Relaxed point defects in AgCdGaS3 (Cm)

Each is one defect in a periodic cell, named by the atoms that it adds and removes. Nearby atoms may have rearranged, and its site needn't be the most stable one. Unless it was free, the lattice is the bulk crystal's, which may come from another functional.

S in place of one Cd atom (Ag8Cd7Ga8S25, charge +1, atomic moments summing to 0.8 μB), relaxed in r2SCAN+rVV10:
48
Lattice="-2.5884 -7.7448 5.2485 -2.5884 7.7448 5.2485 -10.7061 0 -5.2218" pbc="T T T"
S -11.372 -1.855 -3.723
S -11.4 1.903 -3.717
S -8.081 0.1 -3.054
S -8.092 -1.663 -1.912
S -8.142 1.821 -1.881
Ga -10.425 -1.892 -1.725
Ga -10.478 1.982 -1.703
S -10.83 -3.913 -0.612
S -10.863 3.993 -0.582
S -10.94 0.032 -0.483
Ag -6.52 -1.967 0.127
Ag -6.532 1.963 0.155
S -7.278 -4.006 1.402
S -7.317 3.975 1.434
S -7.355 -0.007 1.479
Cd -9.751 -3.995 1.707
Cd -3.189 1.906 1.692
Cd -9.798 4.08 1.749
Cd -3.149 -1.967 1.764
Cd -9.831 0.054 1.855
S -3.961 -3.927 3.109
S -10.593 -2.049 3.068
S -3.989 -0.01 3.114
S -10.579 2.112 3.132
S -3.993 3.847 3.087
Ga -12.866 -1.886 3.29
Ga -12.853 1.93 3.288
Ga -6.201 -3.92 3.371
Ga -6.223 -0.007 3.397
Ga -6.225 3.871 3.407
S -13.3 0.019 4.464
S -6.767 -5.859 4.572
S -6.767 -1.972 4.591
S -6.847 1.925 4.603
S -6.725 5.788 4.646
Ag -2.566 -4.006 5.201
Ag -9.206 -1.816 5.208
Ag -2.627 4.024 5.181
Ag -15.653 0.03 5.292
Ag -2.711 0.006 5.282
Ag -9.279 1.605 5.362
S -3.279 -2.034 6.597
S -3.278 2.047 6.598
S -10.085 -0.181 6.8
Cd -5.75 1.88 6.942
Cd -5.747 -1.94 6.974
S -6.499 -0.021 8.423
Ga -8.756 -0.057 8.572

S in place of one Ga atom (Ag8Cd8Ga7S25, charge +1), relaxed in r2SCAN+rVV10:
48
Lattice="-2.5884 -7.7448 5.2485 -2.5884 7.7448 5.2485 -10.7061 0 -5.2218" pbc="T T T"
S -11.365 -1.939 -3.786
S -11.368 1.935 -3.782
Cd -7.252 0.004 -3.472
S -8.022 -1.934 -2.088
S -8.023 1.938 -2.085
Ga -10.279 -1.906 -1.847
Ga -10.279 1.908 -1.845
S -10.838 -3.841 -0.602
S -10.853 -0.001 -0.596
S -10.844 3.842 -0.605
Ag -6.676 2.026 0.049
Ag -13.253 -3.818 0.077
Ag -6.692 -2.04 0.051
Ag -13.262 3.803 0.078
S -7.335 -0.004 1.421
S -7.393 -3.936 1.545
S -14.02 -1.893 1.519
S -14.019 1.884 1.523
S -7.386 3.928 1.538
Cd -9.803 0.003 1.745
Cd -9.882 -3.84 1.773
Cd -3.134 -1.987 1.768
Cd -3.136 1.981 1.776
Cd -9.875 3.851 1.763
S -3.955 -0.005 3.102
S -3.988 -3.888 3.223
S -10.667 -1.898 3.181
S -10.662 1.908 3.173
S -3.992 3.884 3.224
Ga -6.194 -0.002 3.332
Ga -12.917 -1.943 3.449
Ga -12.911 1.945 3.449
Ga -6.24 -3.807 3.463
Ga -6.245 3.803 3.464
S -6.801 -1.847 4.611
S -6.8 1.841 4.613
S -13.478 0.002 4.698
S -6.878 -5.496 4.802
S -6.89 5.484 4.806
Ag -9.226 -2.066 5.221
Ag -2.594 -0.005 5.205
Ag -9.226 2.075 5.215
S -9.681 0.006 6.701
Cd -5.781 -2.079 6.924
Cd -5.781 2.07 6.926
S -6.736 -0.004 8.258
S -8.797 0.001 8.499
Ag -5.288 0.001 10.394

Ag in place of one S atom (Ag9Cd8Ga8S23, charge +1), relaxed in r2SCAN+rVV10:
48
Lattice="-2.5884 -7.7448 5.2485 -2.5884 7.7448 5.2485 -10.7061 0 -5.2218" pbc="T T T"
S -11.395 1.956 -3.756
S -11.386 -1.953 -3.745
Cd -7.407 0.001 -3.388
S -8.048 -1.969 -2.005
S -8.057 1.967 -2.003
Ga -10.312 -1.941 -1.805
Ga -10.322 1.939 -1.816
S -10.861 -3.876 -0.572
S -10.866 0 -0.589
S -10.873 3.874 -0.579
Ag -13.29 -0.002 0.04
Ag -0.045 -0.002 0.015
Ag -6.614 -2.046 0.101
Ag -6.615 2.053 0.104
S -13.989 -1.924 1.525
S -7.299 0.002 1.458
S -13.989 1.925 1.521
S -7.403 -3.933 1.579
S -7.411 3.941 1.577
Cd -3.164 -1.909 1.739
Cd -9.771 0 1.717
Cd -3.175 1.909 1.731
Cd -9.902 -3.87 1.784
Cd -9.911 3.865 1.774
S -3.972 -3.858 3.138
S -3.981 3.857 3.13
S -10.645 -1.884 3.181
S -3.977 0.002 3.167
S -10.647 1.883 3.18
Ga -6.219 0 3.4
Ga -6.194 -3.907 3.465
Ga -12.903 -1.937 3.454
Ga -12.904 1.936 3.451
Ga -6.203 3.908 3.464
S -6.812 -5.826 4.639
S -6.804 5.827 4.647
S -6.732 -1.933 4.673
S -13.423 -0.001 4.698
S -6.74 1.933 4.671
Ag -9.107 -2.408 5.041
Ag -9.116 2.402 5.046
Ag -2.619 3.853 5.245
Ag -2.598 -3.841 5.253
Ag -9.954 -0.008 6.193
Cd -5.754 -1.895 7.076
Cd -5.754 1.9 7.068
S -6.685 0.004 8.414
Ga -8.992 -0.002 8.499

Ag in place of one S atom (Ag9Cd8Ga8S23, charge +3), loosely relaxed in r2SCAN+rVV10:
48
Lattice="-2.5884 -7.7448 5.2485 -2.5884 7.7448 5.2485 -10.7061 0 -5.2218" pbc="T T T"
S -11.382 -1.88 -3.777
S -11.375 1.887 -3.794
Cd -8.038 0.069 -3.619
S -8.052 -1.948 -2.111
S -8.055 1.973 -2.065
Ga -10.352 -1.888 -1.805
Ga -10.325 1.966 -1.832
Ga -3.272 0.028 -1.263
S -10.88 3.91 -0.672
S -10.838 -3.834 -0.625
S -10.839 0.035 -0.593
Ag -13.235 -3.92 0.046
Ag -13.246 0.046 0.01
Ag -13.272 3.93 0.029
Ag -6.714 -2.08 0.128
Ag -6.718 2.036 0.06
S -13.929 -1.927 1.397
S -7.299 0.014 1.422
S -13.953 1.983 1.432
S -7.417 -4.054 1.547
S -7.419 3.986 1.607
Cd -9.907 -3.836 1.736
Cd -9.771 -0.01 1.715
Cd -10.02 3.781 1.665
Cd -3.122 1.935 1.817
Cd -3.087 -1.941 2.023
Ag -8.126 6.299 2.579
S -10.62 -1.888 3.149
S -10.632 1.887 3.142
S -3.923 3.908 3.137
S -3.99 -3.93 3.205
S -4.003 0.04 3.191
Ga -12.865 -1.947 3.328
Ga -6.217 -3.88 3.406
Ga -6.24 -0.027 3.372
Ga -12.874 2.026 3.353
Ga -6.114 3.794 3.457
S -13.443 0.026 4.466
S -6.818 -1.95 4.61
S -6.767 1.91 4.643
S -6.836 -5.826 4.692
S -6.718 5.807 4.766
Ag -9.144 2.318 5.03
Ag -9.216 -2.28 5.116
Cd -5.668 -2.011 6.886
Cd -5.688 2.025 6.963
S -6.524 -0.013 8.245
Ag -5.141 -0.003 10.387

Ag in place of one S atom (Ag9Cd8Ga8S23, charge -1), relaxed in r2SCAN+rVV10:
48
Lattice="-2.5884 -7.7448 5.2485 -2.5884 7.7448 5.2485 -10.7061 0 -5.2218" pbc="T T T"
Ag -10.76 0.039 -4.957
S -11.476 -1.929 -3.635
S -11.438 2.028 -3.637
S -8.109 -1.782 -2.082
S -8.101 1.918 -2.029
Ga -10.32 -1.915 -1.735
Ga -10.326 1.994 -1.714
S -10.839 -3.929 -0.601
S -10.879 0.04 -0.505
S -10.816 3.966 -0.511
Ag -13.258 -3.937 -0.033
Ag -6.612 -1.953 -0.038
Ag -6.592 2.05 0.008
S -13.884 2.05 1.396
S -7.253 -3.941 1.462
S -7.3 0.039 1.454
S -7.421 3.971 1.603
Cd -9.774 -4.01 1.71
Cd -3.271 -1.91 1.738
Cd -9.775 0.126 1.815
Cd -3.22 1.963 1.757
Cd -9.972 3.905 1.933
S -10.667 -1.95 2.98
S -3.942 -3.901 3.113
S -4.012 0.033 3.181
S -4.034 3.902 3.152
Ga -6.171 -3.868 3.436
Ga -12.912 -1.915 3.387
Ga -6.258 0.093 3.424
Ga -12.846 1.909 3.366
S -10.574 1.931 3.376
Ga -6.261 3.875 3.572
S -13.653 0.014 4.448
S -6.739 -5.761 4.638
S -6.743 -1.911 4.645
S -6.75 5.851 4.637
Ag -9.084 -2.744 4.7
S -6.954 1.929 4.686
Ag -2.563 4.065 5.194
Ag -2.625 -0.023 5.3
Ag -10.017 1.353 6.254
S -3.292 -2.02 6.663
Ag -10.142 -1.248 6.758
Cd -12.432 0.122 6.765
Cd -5.661 1.916 6.92
Cd -5.758 -1.87 7.056
Ga -8.626 0.162 8.239
S -6.321 0.08 8.501

Ag in place of one S atom (Ag9Cd8Ga8S23, charge -3), loosely relaxed in r2SCAN+rVV10:
48
Lattice="-2.5884 -7.7448 5.2485 -2.5884 7.7448 5.2485 -10.7061 0 -5.2218" pbc="T T T"
S -11.18 -2.068 -3.705
S -11.169 2.017 -3.661
Cd -7.285 0.012 -3.389
S -8.034 -1.966 -2.03
S -8.002 2.009 -2.039
Ga -10.333 -1.956 -1.496
Ga -10.281 1.971 -1.457
Ag -11.826 0.02 -1.138
S -10.71 -4.067 -0.483
S -10.715 4.082 -0.476
Ag -13.155 -3.955 -0.102
Ag -13.163 3.873 -0.125
Ag -6.61 -1.839 0.088
Ag -0.068 -0.012 0.112
Ag -6.606 1.84 0.099
Cd -10.134 0.046 0.836
S -7.755 -0.004 1.354
S -7.276 -3.926 1.487
S -7.295 3.923 1.493
S -14.046 -2.208 1.595
S -14.046 2.162 1.593
Cd -2.95 -1.931 1.775
Cd -2.946 1.933 1.774
Cd -9.755 -3.791 1.877
Cd -9.776 3.842 1.897
S -10.638 -1.706 2.948
Ga -6.057 -0.016 2.977
S -10.635 1.74 2.96
S -4.009 3.816 3.146
S -3.999 -3.816 3.165
S -3.455 0.002 3.309
Ga -6.257 -3.877 3.473
Ga -12.815 -1.877 3.461
Ga -12.816 1.881 3.468
Ga -6.265 3.872 3.473
S -6.831 2.001 4.649
S -6.737 -5.855 4.713
S -6.846 -2.016 4.652
S -13.451 0.002 4.68
S -6.741 5.852 4.711
Ag -9.327 -1.893 5.093
Ag -9.308 1.878 5.1
Ag -3.262 -0.025 5.871
S -9.948 -0.005 6.75
Cd -5.858 -1.992 6.955
Cd -5.862 2 6.96
S -6.546 -0.001 8.391
Ga -8.806 -0.002 8.667

Ag in place of one S atom (Ag9Cd8Ga8S23, charge +2, atomic moments summing to 0.6 μB), loosely relaxed in r2SCAN+rVV10:
48
Lattice="-2.5884 -7.7448 5.2485 -2.5884 7.7448 5.2485 -10.7061 0 -5.2218" pbc="T T T"
S -11.374 1.928 -3.778
S -11.353 -1.927 -3.748
Cd -7.864 0.078 -3.575
S -8.015 -1.955 -2.091
S -8.059 1.98 -2.028
Ga -10.314 -1.907 -1.789
Ga -10.327 1.955 -1.824
S -10.822 -3.857 -0.597
S -10.843 0.02 -0.584
S -10.886 3.899 -0.644
Ag -13.241 -3.878 0.041
Ag -6.569 -2.034 0.048
Ag -13.268 0.026 0.035
Ag -6.657 2.046 0.086
S -13.98 -1.931 1.441
S -7.283 0.005 1.423
S -7.383 -3.942 1.535
S -13.979 1.974 1.451
S -7.421 3.947 1.622
Cd -9.754 -0.022 1.727
Cd -3.14 1.896 1.74
Cd -9.996 3.778 1.695
Cd -9.869 -3.851 1.767
Cd -3.095 -1.95 1.917
Ag -8.015 6.374 2.356
S -3.948 3.858 3.101
S -3.975 -3.909 3.194
S -10.628 -1.899 3.171
S -3.974 0.015 3.178
S -10.642 1.871 3.16
Ga -6.206 -3.87 3.432
Ga -12.877 -1.95 3.352
Ga -6.214 -0.025 3.378
Ga -12.891 1.992 3.372
Ga -6.235 -7.701 3.477
Ga -6.142 3.823 3.517
S -13.483 0.014 4.516
S -6.787 -1.929 4.643
S -6.828 -5.774 4.665
S -6.757 1.884 4.663
S -6.686 5.736 4.774
Ag -9.129 2.358 5.039
Ag -9.188 -2.261 5.146
Ag -2.609 3.908 5.213
Cd -5.737 -1.926 6.992
Cd -5.728 1.942 7.023
S -6.606 0.003 8.37
Ag -5.191 -0.013 10.477

Ag in place of one Ga atom (Ag9Cd8Ga7S24, charge -2), relaxed in r2SCAN+rVV10:
48
Lattice="-2.5884 -7.7448 5.2485 -2.5884 7.7448 5.2485 -10.7061 0 -5.2218" pbc="T T T"
S -11.435 -1.91 -3.707
S -11.432 1.901 -3.709
S -8.081 -1.895 -2.076
S -8.079 1.887 -2.078
Ga -10.314 -1.936 -1.804
Ag -3.746 0.012 -1.758
Ga -10.312 1.931 -1.806
S -10.83 -3.912 -0.6
S -10.872 -0.002 -0.555
S -10.826 3.904 -0.598
Ag -13.266 -3.976 0.012
Ag -6.685 -2.003 0.025
Ag -6.687 2.003 0.023
Ag -13.26 3.973 0.014
Ag -13.287 7.738 0.034
S -13.966 -2.002 1.434
S -13.957 1.995 1.433
S -7.349 -3.903 1.532
S -7.322 0 1.463
S -7.348 3.905 1.529
Cd -3.231 -2.006 1.744
Cd -9.809 -3.954 1.768
Cd -9.784 -0.001 1.781
Cd -3.227 2.009 1.751
Cd -9.808 3.943 1.774
S -10.636 -1.974 3.086
S -3.981 -0.001 3.111
S -10.632 1.967 3.098
S -4.002 -3.91 3.181
S -4.002 3.914 3.186
Ga -12.876 -1.927 3.363
Ga -6.226 0.001 3.409
Ga -12.874 1.919 3.366
Ga -6.257 -3.861 3.488
Ga -6.258 3.864 3.487
S -13.442 -0.005 4.579
S -6.787 -1.886 4.65
S -6.783 1.888 4.65
S -6.865 5.622 4.747
S -6.865 -5.614 4.754
Ag -9.24 -1.939 5.213
Ag -2.634 -0.005 5.24
Ag -9.229 1.94 5.229
S -10.011 -0.003 6.534
Cd -5.757 -1.884 7.017
Cd -12.371 -0.005 6.955
Cd -5.748 1.886 7.017
S -6.446 0.002 8.397

Ag in place of one Ga atom (Ag9Cd8Ga7S24, charge -1, atomic moments summing to 0.8 μB), relaxed in r2SCAN+rVV10:
48
Lattice="-2.5884 -7.7448 5.2485 -2.5884 7.7448 5.2485 -10.7061 0 -5.2218" pbc="T T T"
S -11.414 -1.91 -3.729
S -11.425 1.898 -3.735
S -8.055 -1.889 -2.089
S -8.065 1.916 -2.084
Ga -10.297 -1.926 -1.822
Ga -10.31 1.928 -1.827
Ag -3.771 -0.029 -1.702
S -10.82 -3.89 -0.602
S -10.87 0 -0.579
S -10.824 3.893 -0.608
Ag -13.251 -3.969 0.014
Ag -13.254 3.958 0.009
Ag -6.703 -1.999 0.051
Ag -6.72 2.024 0.061
S -13.957 -1.995 1.436
S -13.961 1.991 1.439
S -7.338 -3.948 1.511
S -7.33 0.006 1.456
S -7.349 3.957 1.532
Cd -3.213 1.996 1.75
Cd -9.816 -3.912 1.763
Cd -3.197 -2.004 1.783
Cd -9.801 0.013 1.75
Cd -9.83 3.93 1.761
S -10.632 -1.941 3.108
S -3.979 0.002 3.119
S -10.633 1.962 3.106
S -3.998 -3.922 3.187
S -3.994 3.909 3.176
Ga -12.886 -1.927 3.374
Ga -6.22 -0.002 3.401
Ga -12.882 1.933 3.374
Ga -6.245 -3.886 3.486
Ga -6.237 3.869 3.497
S -6.791 -1.902 4.63
S -13.446 0.002 4.592
S -6.798 1.889 4.635
S -6.891 -5.629 4.757
S -6.867 5.6 4.792
Ag -9.25 -1.944 5.229
Ag -2.626 -0.001 5.246
Ag -9.255 1.911 5.244
S -9.969 -0.022 6.575
Cd -5.743 -1.897 7.001
Cd -12.388 0.023 6.958
Cd -5.746 1.893 7.003
S -6.485 -0.004 8.359
Ag -5.186 -0.008 10.46

Cd in place of one S atom (Ag8Cd9Ga8S23, charge +2), relaxed in r2SCAN+rVV10:
48
Lattice="-2.5884 -7.7448 5.2485 -2.5884 7.7448 5.2485 -10.7061 0 -5.2218" pbc="T T T"
Ag -10.62 0 -5.135
S -11.375 -1.934 -3.722
S -11.38 1.939 -3.731
Cd -8.038 0.003 -3.469
S -8.066 -1.965 -1.99
S -8.073 1.967 -1.988
Ga -10.337 -1.961 -1.758
Ga -10.345 1.962 -1.764
Ga -3.599 -0.001 -1.738
S -10.886 -3.903 -0.572
S -10.873 0 -0.576
S -10.895 3.904 -0.577
Ag -13.288 0.006 0.026
Ag -6.635 -2.063 0.121
Ag -6.635 2.083 0.126
S -7.29 0.007 1.439
S -13.975 -1.937 1.47
S -13.974 1.946 1.469
S -7.403 -3.974 1.569
S -7.415 3.99 1.572
Cd -9.757 0.002 1.706
Cd -9.907 -3.897 1.766
Cd -3.149 -1.914 1.773
Cd -3.155 1.908 1.765
Cd -9.921 3.893 1.76
S -3.968 -3.877 3.128
S -10.633 -1.898 3.142
S -10.633 1.899 3.145
S -3.976 3.868 3.121
S -3.977 -0.001 3.168
Ga -6.181 -3.897 3.449
Ga -12.888 -1.982 3.389
Ga -6.213 -0.002 3.377
Ga -12.888 1.984 3.389
Ga -6.189 3.895 3.45
S -13.375 0 4.575
S -6.812 -5.81 4.663
S -6.739 -1.932 4.659
S -6.745 1.929 4.656
S -6.805 5.811 4.672
Ag -9.115 -2.418 5
Ag -9.123 2.395 5.016
Ag -2.62 -3.881 5.246
Ag -2.637 3.895 5.238
Cd -9.866 -0.024 6.323
Cd -5.727 -1.92 7.04
Cd -5.727 1.915 7.034
S -6.544 0 8.459

Cd in place of one S atom (Ag8Cd9Ga8S23, charge -2), loosely relaxed in r2SCAN+rVV10:
48
Lattice="-2.5884 -7.7448 5.2485 -2.5884 7.7448 5.2485 -10.7061 0 -5.2218" pbc="T T T"
Cd -7.299 0.01 -3.457
S -8.311 -1.938 -2.199
S -8.298 1.966 -2.199
Ga -10.89 -1.938 -1.74
Ga -10.836 1.942 -1.719
S -10.942 -4.063 -0.61
S -10.961 4.069 -0.611
Ag -12.113 0.009 -0.544
Cd -9.345 -0.025 -0.444
Ag -6.873 -1.826 -0.102
Ag -6.899 1.812 -0.087
Ag -0.099 -0.01 0.091
S -13.819 -1.7 1.418
S -13.833 1.683 1.426
S -7.365 -3.818 1.484
S -7.378 3.823 1.485
Cd -9.874 -3.864 1.699
Cd -3.25 -1.858 1.681
S -7.148 -0.008 1.717
Cd -3.247 1.863 1.674
Cd -9.889 3.891 1.698
Cd -9.766 0.004 2.122
S -4.01 -3.849 3.083
S -4.017 3.858 3.058
S -10.617 -2.037 3.314
S -10.615 2.047 3.301
Ga -6.248 -3.867 3.412
Ga -12.884 -1.867 3.432
S -3.657 0.009 3.365
Ga -12.883 1.87 3.432
Ga -6.252 3.873 3.407
Ga -5.919 0.002 3.555
S -6.914 -5.826 4.591
S -6.911 5.831 4.591
S -6.675 -1.969 4.742
S -13.489 0.001 4.678
S -6.674 1.976 4.738
Ag -2.636 -3.697 5.223
Ag -2.662 3.646 5.19
Ag -9.105 -1.965 5.348
Ag -9.105 1.965 5.343
S -3.398 5.628 6.532
S -3.39 -5.662 6.559
S -9.977 0.003 6.697
Cd -5.554 -1.943 7.064
Cd -5.565 1.961 7.069
S -6.6 0.004 8.367
Ga -8.852 0.005 8.616

Cd in place of one S atom (Ag8Cd9Ga8S23, charge -4), loosely relaxed in r2SCAN+rVV10:
48
Lattice="-2.5884 -7.7448 5.2485 -2.5884 7.7448 5.2485 -10.7061 0 -5.2218" pbc="T T T"
Cd -7.178 0.008 -3.459
Ga -10.215 -1.892 -2.037
Ga -10.19 1.905 -2.019
Ga -3.665 0.003 -1.775
Cd -11.357 0.01 -0.898
S -10.778 -3.781 -0.581
S -10.788 3.778 -0.56
Ag -13.174 -3.375 -0.158
Ag -6.718 -1.593 -0.02
Ag -6.732 1.605 0
Ag -0.131 -0.006 0.15
Ag -13.315 -0.062 0.846
S -13.808 5.489 1.147
S -13.785 -5.504 1.155
S -8.07 -0.012 1.387
S -7.263 -3.738 1.493
S -7.276 3.745 1.5
Cd -10.623 -0.011 1.639
Cd -9.757 -3.599 1.726
Cd -2.905 -1.847 1.745
Cd -2.889 1.852 1.733
Cd -9.768 3.619 1.741
Ga -6.03 0.022 2.652
S -10.465 -5.661 3.002
S -10.484 5.683 2.999
S -4.032 -3.742 3.113
S -4.048 3.737 3.094
S -10.71 -1.94 3.377
S -3.175 0.008 3.395
S -10.7 1.929 3.366
Ga -6.272 -3.808 3.49
Ga -6.281 3.808 3.494
Ga -12.943 1.984 3.635
Ga -12.954 -1.984 3.662
S -6.775 -1.914 4.623
S -6.783 1.922 4.637
S -6.811 -5.825 4.704
S -6.809 5.829 4.705
S -13.501 0.009 4.762
Ag -2.487 3.38 5.04
Ag -9.152 -2.026 5.357
Ag -9.166 2.018 5.365
S -9.858 -0.006 6.752
S -3.502 -2.131 7.024
Cd -5.994 -1.993 6.999
Cd -5.957 2.006 7.002
S -3.467 2.065 6.977
S -6.609 0.006 8.415

Cd in place of one S atom (Ag8Cd9Ga8S23, charge -1, atomic moments summing to 0.6 μB), loosely relaxed in r2SCAN+rVV10:
48
Lattice="-2.5884 -7.7448 5.2485 -2.5884 7.7448 5.2485 -10.7061 0 -5.2218" pbc="T T T"
Cd -7.299 0.008 -3.472
S -8.304 -1.927 -2.168
S -8.316 1.932 -2.158
Ga -10.838 -2.005 -1.655
Ga -10.846 2.001 -1.648
S -10.945 -4.118 -0.588
S -10.956 4.122 -0.593
Ag -12.173 0.003 -0.507
Cd -9.417 -0.014 -0.447
Ag -6.869 -1.849 -0.115
Ag -6.885 1.826 -0.101
Ag -0.091 -0.007 0.119
S -0.776 -2.083 1.381
S -13.837 -1.693 1.379
S -13.851 1.691 1.385
S -0.777 2.069 1.383
S -7.355 -3.827 1.472
S -7.351 3.827 1.467
Cd -3.239 1.906 1.649
Cd -9.849 -3.945 1.712
Cd -3.238 -1.896 1.664
S -7.154 -0.012 1.664
Cd -9.847 3.948 1.699
Cd -9.639 0.01 2.294
S -4 -3.865 3.088
S -3.998 3.875 3.074
S -10.622 -2.056 3.239
S -10.625 2.068 3.241
S -3.715 0.011 3.284
Ga -6.238 -3.871 3.401
Ga -12.893 -1.849 3.384
Ga -12.897 1.851 3.385
Ga -6.235 3.877 3.397
Ga -5.961 0.002 3.554
S -6.915 -5.819 4.581
S -6.907 5.821 4.585
S -6.689 -1.945 4.714
S -13.481 0 4.657
S -6.688 1.952 4.709
Ag -2.648 -3.712 5.235
Ag -2.663 3.693 5.221
Ag -9.134 -1.96 5.305
Ag -9.129 1.963 5.308
S -9.977 0.003 6.686
Cd -5.574 -1.92 7.055
Cd -5.587 1.935 7.059
S -6.593 0.004 8.401
Ga -8.85 0.002 8.61

Cd in place of one S atom (Ag8Cd9Ga8S23, charge -3, atomic moments summing to 0.6 μB), loosely relaxed in r2SCAN+rVV10:
48
Lattice="-2.5884 -7.7448 5.2485 -2.5884 7.7448 5.2485 -10.7061 0 -5.2218" pbc="T T T"
Cd -7.24 0.005 -3.423
S -7.985 -2.017 -2.141
S -7.956 2.035 -2.139
Ga -10.287 -1.991 -1.826
Ga -10.252 1.978 -1.794
Cd -11.557 -0.003 -0.956
S -10.76 -3.92 -0.509
S -10.778 3.917 -0.502
Ag -6.665 -1.689 0.03
Ag -0.109 -0.015 0.134
Ag -6.669 1.708 0.056
Ag -13.597 -0.019 0.835
S -13.797 -5.604 1.33
S -7.978 -0.007 1.345
S -13.813 5.563 1.304
S -7.267 -3.817 1.474
Cd -10.474 -0.016 1.492
S -7.284 3.835 1.484
S -14.086 -2.198 1.69
Cd -2.945 1.873 1.75
S -14.088 2.162 1.688
Cd -9.738 -3.723 1.807
Cd -2.95 -1.867 1.762
Cd -9.757 3.744 1.814
Ga -6.021 0.042 2.708
S -4.023 -3.798 3.076
S -4.034 3.801 3.06
S -10.668 1.879 3.244
S -10.672 -1.89 3.264
S -3.304 0.007 3.396
Ga -6.263 -3.833 3.466
Ga -6.271 3.855 3.47
Ga -12.896 -1.943 3.586
Ga -12.888 1.932 3.582
S -6.758 -1.919 4.586
S -6.773 1.944 4.596
S -6.779 -5.831 4.696
S -13.488 -0.002 4.729
S -6.78 5.847 4.702
Ag -2.487 -3.691 5.02
Ag -2.504 3.624 4.999
Ag -9.151 -1.95 5.283
Ag -9.175 1.949 5.286
S -9.912 -0.003 6.755
Cd -5.894 -1.964 6.935
Cd -5.898 1.971 6.943
S -6.567 0.001 8.397
Ga -8.816 0.005 8.689

Cd in place of one Ag atom (Ag7Cd9Ga8S24, charge +1), relaxed in r2SCAN+rVV10:
48
Lattice="-2.5884 -7.7448 5.2485 -2.5884 7.7448 5.2485 -10.7061 0 -5.2218" pbc="T T T"
S -11.418 -1.977 -3.759
S -11.419 1.977 -3.759
Cd -7.18 -0.004 -3.455
S -8.045 -1.944 -2.102
S -8.046 1.937 -2.103
Ga -10.275 -1.929 -1.813
Ga -10.276 1.926 -1.813
S -10.854 -3.854 -0.592
S -10.851 -0.002 -0.602
S -10.853 3.849 -0.59
Ag -6.643 -1.939 0.006
Ag -13.28 -0.006 0.026
Ag -6.648 1.931 0.004
Cd -0.07 0.001 0.054
S -7.353 -3.869 1.474
S -14.002 -1.926 1.503
S -7.347 -0.004 1.471
S -13.999 1.92 1.501
S -7.351 3.865 1.473
Cd -3.237 1.934 1.749
Cd -9.826 -3.848 1.776
Cd -3.237 -1.936 1.751
Cd -9.822 -0.004 1.772
Cd -9.823 3.841 1.776
S -3.998 -3.884 3.147
S -10.655 -1.926 3.18
S -3.988 0 3.16
S -10.654 1.919 3.18
S -3.997 3.879 3.15
Ga -6.249 -3.868 3.398
Ga -12.893 -1.968 3.422
Ga -6.243 -0.002 3.398
Ga -12.892 1.963 3.42
Ga -6.249 3.867 3.398
S -6.798 -5.808 4.639
S -6.799 -1.936 4.633
S -6.799 1.933 4.63
S -6.795 5.806 4.64
S -13.47 -0.002 4.686
Ag -2.58 -3.816 5.221
Ag -2.579 3.818 5.226
Ag -9.226 -1.957 5.258
Ag -9.227 1.953 5.26
S -9.894 -0.002 6.721
Cd -5.774 -1.967 6.966
Cd -5.771 1.963 6.962
S -6.574 0 8.39
Ga -8.85 -0.001 8.678

Cd in place of one Ga atom (Ag8Cd9Ga7S24, charge -1), loosely relaxed in r2SCAN+rVV10:
48
Lattice="-2.5884 -7.7448 5.2485 -2.5884 7.7448 5.2485 -10.7061 0 -5.2218" pbc="T T T"
Ag -10.676 -0.004 -5.176
S -11.422 -1.926 -3.72
S -11.421 1.92 -3.722
Cd -7.272 -0.004 -3.536
S -8.075 -1.913 -2.08
S -8.074 1.906 -2.08
Ga -10.31 -1.936 -1.808
Ga -10.31 1.932 -1.809
S -10.835 -3.899 -0.597
S -10.866 -0.002 -0.568
S -10.832 3.893 -0.597
Ag -13.265 -3.945 0.011
Ag -6.701 -1.982 0.025
Ag -6.701 1.988 0.024
Ag -13.261 3.941 0.012
S -13.964 -1.986 1.447
S -13.96 1.98 1.445
S -7.353 -3.897 1.525
S -7.33 0.002 1.469
S -7.352 3.901 1.524
Cd -9.822 -3.928 1.764
Cd -3.2 -1.99 1.781
Cd -9.8 -0.002 1.772
Cd -3.198 1.989 1.783
Cd -9.821 3.918 1.767
S -10.639 -1.963 3.105
S -3.985 -0.001 3.129
S -10.637 1.956 3.112
S -4.007 -3.907 3.18
S -4.006 3.907 3.181
Ga -12.879 -1.936 3.38
Ga -6.23 0 3.406
Ga -12.877 1.931 3.381
Ga -6.256 -3.843 3.467
Ga -6.256 3.844 3.467
S -13.446 -0.003 4.586
S -6.792 -1.893 4.652
S -6.789 1.893 4.653
S -6.861 -5.617 4.765
S -6.861 5.618 4.764
Ag -9.236 -1.968 5.212
Ag -2.613 -0.004 5.246
Ag -9.229 1.973 5.222
S -10.06 0 6.505
Cd -5.742 -1.924 6.999
Cd -5.737 1.924 6.999
S -6.4 0.001 8.393
Cd -8.888 0.002 8.668
